Relaxed surfaces of Zr2Se3 (R-3)

Miller indices refer to the conventional cell with roughly a = 6.5 Å, c = 19.0 Å. A slab's termination, or an adsorbate's site, needn't be the most stable one. Unless it was free, the lattice is the bulk crystal's, which may come from another functional.

A (2-1-13) slab (48 Se and 32 Zr atoms), relaxed in r2SCAN:
80
Lattice="11.3287 0 0 -3.7762 14.3822 0 0 0 26.6503" pbc="T T F"
Se 9.519 4.315 7.981
Se 7.582 11.609 8.122
Se 5.664 4.607 8.606
Se 3.772 11.86 8.636
Se 1.899 4.702 8.667
Se 0.014 11.916 8.723
Se 9.349 0.803 8.945
Se 1.966 0.889 8.944
Se 5.73 0.963 9.078
Zr -0.026 2.795 9.131
Zr 7.726 2.883 9.122
Se 3.807 8.161 9.123
Zr 3.719 2.817 9.164
Se -0.017 8.155 9.179
Se 7.554 8.208 9.219
Zr -1.825 10.037 9.301
Zr 1.85 10.042 9.282
Zr 5.674 10.066 9.27
Zr 7.576 13.79 9.635
Zr 3.815 5.677 10.237
Zr 1.949 12.926 10.325
Zr 9.496 1.427 11.586
Se 0.112 3.414 11.637
Se 7.495 3.352 11.649
Zr 1.874 1.329 11.711
Se 3.768 3.326 11.711
Se -1.821 10.515 11.802
Se 1.905 10.555 11.807
Se 5.598 10.569 11.764
Zr 5.645 1.315 11.882
Se 1.891 6.523 12.043
Se 9.464 6.633 11.951
Zr 0.089 8.494 11.969
Zr 3.754 8.492 11.969
Zr 7.51 8.534 11.974
Se 5.669 6.539 12.072
Se -0.007 13.762 12.092
Se 3.804 13.827 12.169
Se 7.522 13.802 12.231
Zr 9.454 4.274 13.19
Zr 7.539 11.35 13.461
Se 9.471 1.822 14.42
Se 1.86 1.797 14.481
Se 5.671 1.862 14.559
Se -0.004 9.086 14.578
Se 3.773 9.101 14.607
Zr -1.845 7.09 14.676
Zr 1.91 7.132 14.681
Zr 5.575 7.13 14.681
Se 7.529 8.991 14.7
Se 3.76 5.069 14.844
Se 7.485 5.109 14.848
Zr 0.019 14.309 14.768
Se 0.066 5.056 14.887
Se 1.896 12.299 14.939
Zr 3.79 14.295 14.939
Se 5.552 12.211 15.013
Se -1.83 12.272 15.001
Zr 7.497 14.197 15.065
Zr 3.715 2.698 16.325
Zr 1.85 9.947 16.413
Zr 9.417 1.835 17.015
Zr 7.489 5.588 17.35
Zr -0.009 5.559 17.381
Zr 3.814 5.582 17.369
Se -1.89 7.416 17.432
Se 1.857 7.464 17.527
Se 5.681 7.469 17.472
Zr -2.061 12.741 17.528
Zr 1.945 12.807 17.486
Zr 5.691 12.83 17.519
Se 3.711 0.279 17.572
Se 0.092 0.439 17.705
Se 7.475 0.353 17.706
Se 5.651 3.709 17.927
Se 1.893 3.764 18.014
Se 3.765 10.922 17.983
Se 0 11.017 18.045
Se 9.411 4.015 18.528
Se 7.474 11.309 18.669

A (2-1-13) slab (24 Se and 16 Zr atoms), relaxed in r2SCAN with the first 20 atoms held:
40
Lattice="7.4348 0 0 2.877 10.9573 0 0 0 25.4401" pbc="T T F"
Zr 2.877 5.101 10.413
Se 4.221 0.884 11.633
Se 6.116 8.121 11.623
Se 5.194 4.486 11.683
Zr 6.594 2.173 11.869
Zr 7.583 5.817 11.853
Zr 8.482 9.486 11.885
Se 1.533 3.461 12.105
Se 2.515 7.182 12.115
Se 3.437 10.817 12.054
Zr 5.754 10.202 13.325
Se 6.116 2.265 14.535
Se 7.098 5.985 14.546
Se 8.071 9.587 14.596
Zr 1.048 3.629 14.797
Zr 2.037 7.274 14.781
Zr 3.026 10.918 14.766
Se 2.515 1.326 15.028
Se 3.437 4.961 14.967
Se 4.41 8.562 15.017
Se 5.573 10.312 8.03
Se 4.352 6.641 8.641
Se 3.352 3.047 8.664
Se 7.106 2.192 9.03
Se 7.977 5.759 9.076
Zr 6.581 8.062 9.138
Se 8.907 9.266 9.05
Zr 4.806 0.779 9.157
Zr 5.636 4.315 9.162
Zr 3.422 10.828 9.498
Zr 5.764 4.32 16.368
Se 7.149 0.073 17.424
Zr 3.027 5.126 17.507
Se 9.119 7.427 17.535
Zr 4.006 8.74 17.541
Zr 2.08 1.302 17.56
Se 8.129 3.678 17.589
Se 5.306 6.413 18.012
Se 4.287 2.801 18.054
Se 5.896 10.146 18.657

A (2-1-16) slab (30 Se and 20 Zr atoms), relaxed in r2SCAN:
50
Lattice="9.9024 0 0 -4.3202 10.4726 0 0 0 25.0361" pbc="T T F"
Se 0.132 10.282 7.427
Se 1.472 6.635 7.51
Se 2.802 3.171 7.566
Se -0.542 1.762 7.77
Se -3.367 8.745 8.115
Zr 1.989 0.713 8.193
Zr 6.842 0.786 8.154
Zr 0.461 4.306 8.22
Se -1.992 5.347 8.232
Zr -0.826 7.8 8.201
Se 5.844 2.46 9.821
Se 4.321 5.88 9.816
Se 3.132 9.365 9.764
Zr 6.81 6.918 10.124
Zr 1.884 7.06 10.237
Zr 0.54 10.309 10.211
Zr 3.319 3.389 10.267
Se 2.297 0.839 10.715
Se 0.817 4.524 10.732
Se -0.626 7.903 10.786
Se 8.685 1.563 12.062
Se 7.249 5.035 12.092
Se 5.877 8.555 12.118
Zr 1.262 2.563 12.518
Zr 6.213 2.563 12.518
Zr 4.783 6.092 12.543
Zr 3.323 9.507 12.493
Se 5.177 0.092 12.944
Se 2.229 7.044 12.918
Se 3.741 3.563 12.974
Se -1.17 7.696 14.25
Se 1.707 0.602 14.304
Se 0.227 4.287 14.321
Zr 9.107 1.737 14.769
Zr 7.567 5.29 14.825
Zr 6.222 8.538 14.799
Zr 1.296 8.68 14.912
Se 6.582 2.667 15.216
Se 3.785 9.719 15.22
Se 4.974 6.234 15.272
Zr 2.063 0.82 16.816
Zr 0.535 4.413 16.843
Zr -0.97 7.798 16.835
Se 0.196 10.252 16.804
Zr 5.584 4.34 16.882
Se 1.571 6.854 16.921
Se 3.066 3.364 17.266
Se -0.278 1.955 17.47
Se -3.268 8.964 17.526
Se -1.928 5.317 17.609

A (11-20) slab (24 Se and 16 Zr atoms), relaxed in r2SCAN:
40
Lattice="7.4348 0 0 1.6809 9.7587 0 0 0 27.0441" pbc="T T F"
Se 2.015 1.222 7.106
Se 6.978 4.133 7.506
Se 5.118 7.35 7.528
Zr 4.732 4.951 8.635
Zr 3.543 0.017 8.79
Zr 1.753 3.177 8.804
Zr 7.273 6.434 8.889
Se 7.698 9.02 9.61
Se 2.294 5.715 9.679
Se 4.21 2.45 9.764
Se 7.765 2.472 10.847
Se 3.972 8.868 10.833
Se 5.884 5.638 10.942
Zr 7.382 0.002 11.849
Zr 2.724 1.644 11.981
Zr 0.904 4.852 12.004
Zr 6.367 8.171 12.029
Se 3.296 4.125 12.936
Se 5.144 0.913 13.014
Se 1.361 7.327 12.956
Se 6.849 3.967 14.03
Se 1.262 0.754 14.108
Se 4.877 7.311 14.088
Zr 3.654 0.027 15.04
Zr 7.307 6.467 15.015
Zr 1.833 3.236 15.063
Zr 4.611 4.878 15.195
Se 7.789 9 16.102
Se 4.228 2.407 16.197
Se 2.267 5.77 16.211
Se 7.783 2.429 17.28
Se 5.975 5.618 17.434
Se 3.945 8.923 17.365
Zr 2.805 1.702 18.24
Zr 6.401 8.204 18.155
Zr 1.015 4.863 18.254
Zr 8.941 9.687 18.409
Se 5.015 0.746 19.538
Se 8.556 7.288 19.516
Se 2.543 3.657 19.938

A (02-21) slab (48 Se and 32 Zr atoms), relaxed in r2SCAN:
80
Lattice="13.0813 0 0 -3.2703 12.9473 0 0 0 26.2076" pbc="T T F"
Se 8.394 2.196 7.427
Se 2.007 1.885 7.481
Se 4.272 4.716 7.992
Se 10.955 4.857 8.137
Zr -0.119 3.18 8.43
Zr 6.389 3.251 8.451
Se 2.124 7.968 8.507
Se 8.695 7.953 8.611
Se -1.981 10.691 8.679
Se 4.633 10.699 8.745
Zr 0.985 0.306 9.24
Se 11.648 1.098 9.436
Zr 0.123 9.323 9.385
Zr 6.618 9.33 9.393
Se 5.312 1.319 9.697
Zr 9.787 2.912 9.656
Zr 3.075 2.886 9.845
Zr 3.28 6.108 10.033
Se 1.025 4.676 10.227
Zr 9.791 6.085 10.159
Se 7.548 4.55 10.305
Se -1.044 7.439 10.647
Zr 3.373 9.262 10.6
Se 5.504 7.47 10.74
Zr 9.919 9.197 10.791
Se 7.815 10.908 11.015
Se 1.265 10.978 11.025
Se 8.576 1.089 11.402
Zr -0.086 2.558 11.447
Se 2.129 0.871 11.47
Zr 6.36 2.617 11.887
Se 10.8 4.159 11.872
Se 4.236 4.263 11.909
Se 2.297 7.368 12.315
Se 8.869 7.383 12.472
Zr 0.069 8.968 12.558
Zr 6.649 8.974 12.726
Se 4.366 10.588 12.799
Se -2.132 10.559 12.895
Zr 6.461 12.211 12.976
Zr 0.08 12.032 13.232
Se 11.943 0.737 13.313
Se 5.445 0.707 13.409
Zr 3.162 2.321 13.482
Zr 9.742 2.327 13.649
Se 0.942 3.913 13.736
Se 7.514 3.927 13.893
Se 5.575 7.033 14.298
Se -0.989 7.136 14.336
Zr 3.451 8.678 14.321
Se 7.682 10.424 14.738
Zr 9.897 8.737 14.761
Se 1.235 10.206 14.806
Se 8.546 0.318 15.183
Se 1.996 0.387 15.192
Zr -0.108 2.098 15.417
Se 4.307 3.825 15.468
Zr 6.438 2.033 15.607
Se 10.855 3.856 15.561
Se 2.263 6.745 15.902
Zr 0.02 5.21 16.048
Se 8.786 6.619 15.98
Zr 6.531 5.187 16.175
Zr 6.736 8.409 16.362
Se 4.499 9.977 16.511
Zr 0.024 8.384 16.552
Zr 3.193 1.966 16.815
Zr 9.688 1.973 16.822
Se -1.837 10.197 16.772
Zr 8.826 10.989 16.968
Se 5.178 0.596 17.462
Se 11.792 0.604 17.529
Se 1.116 3.343 17.596
Se 7.687 3.327 17.7
Zr 3.422 8.044 17.756
Zr 9.93 8.115 17.778
Se -1.144 6.438 18.071
Se 5.539 6.579 18.216
Se 7.804 9.41 18.726
Se 1.417 9.1 18.781
